Relaxed structures: Fd-3m Ge(111) on Fm-3m SrF2(111)

1 cell of Ge(111) on 1 of SrF2(111), with [01-1] along [10-1]; the film is strained by +2.1% and +2.1% in the plane and −1.0% along its normal. The learned potential PET-MAD placed the film on the substrate, for up to three pairs of terminations. DFT then relaxed up to 6 Å on each side of the interface, with the rest of the substrate held and the rest of the film rigid, and the same atoms of each slab alone.

The interface (F12Ge14HSr6), relaxed in r2SCAN+rVV10:
33
Lattice="4.0827 0 0 -2.0414 3.5358 0 0 0 56" pbc="T T F"
F 0.004 0.002 6.761
Sr 2.043 1.178 7.576
F 0.004 2.357 8.415
F 2.043 1.18 10.053
Sr -0.002 2.357 10.892
F 0 0 11.729
F 0 2.357 13.396
Sr 0 0 14.229
F 2.041 1.179 15.063
F 0 0 16.729
Sr 2.041 1.179 17.563
F 0 2.357 18.396
F 2.041 1.179 20.063
Sr 0 2.356 20.901
F -2.041 3.535 21.747
F 0.001 2.354 23.381
Sr 2.043 3.532 24.229
F 2.043 1.174 25.024
Ge -0.003 2.326 27.464
Ge 2.032 3.508 28.193
Ge 2.021 3.508 30.679
Ge 2.018 1.152 31.461
Ge 2.024 1.152 33.931
Ge -0.018 2.33 34.713
Ge -0.018 2.33 37.166
Ge 2.024 3.509 37.948
Ge 2.024 3.509 40.402
Ge 2.024 1.152 41.183
Ge 2.026 1.156 43.634
Ge -0.016 2.335 44.423
Ge -0.017 2.334 46.87
Ge 2.025 3.514 47.615
H 2.027 3.514 49.158

The strained slab of Fd-3m Ge(111) alone (Ge14H), relaxed in r2SCAN+rVV10:
15
Lattice="4.0827 0 0 -2.0414 3.5358 0 0 0 35.84" pbc="T T F"
Ge 0.008 2.316 7.109
Ge 2.044 3.497 7.823
Ge 2.027 3.506 10.314
Ge 2.023 1.151 11.094
Ge 2.03 1.147 13.563
Ge -0.012 2.326 14.345
Ge -0.012 2.325 16.799
Ge 2.03 3.504 17.58
Ge 2.03 3.504 20.034
Ge 2.03 1.147 20.815
Ge 2.032 1.152 23.266
Ge -0.009 2.331 24.055
Ge -0.01 2.33 26.502
Ge 2.031 3.509 27.247
H 2.033 3.509 28.79
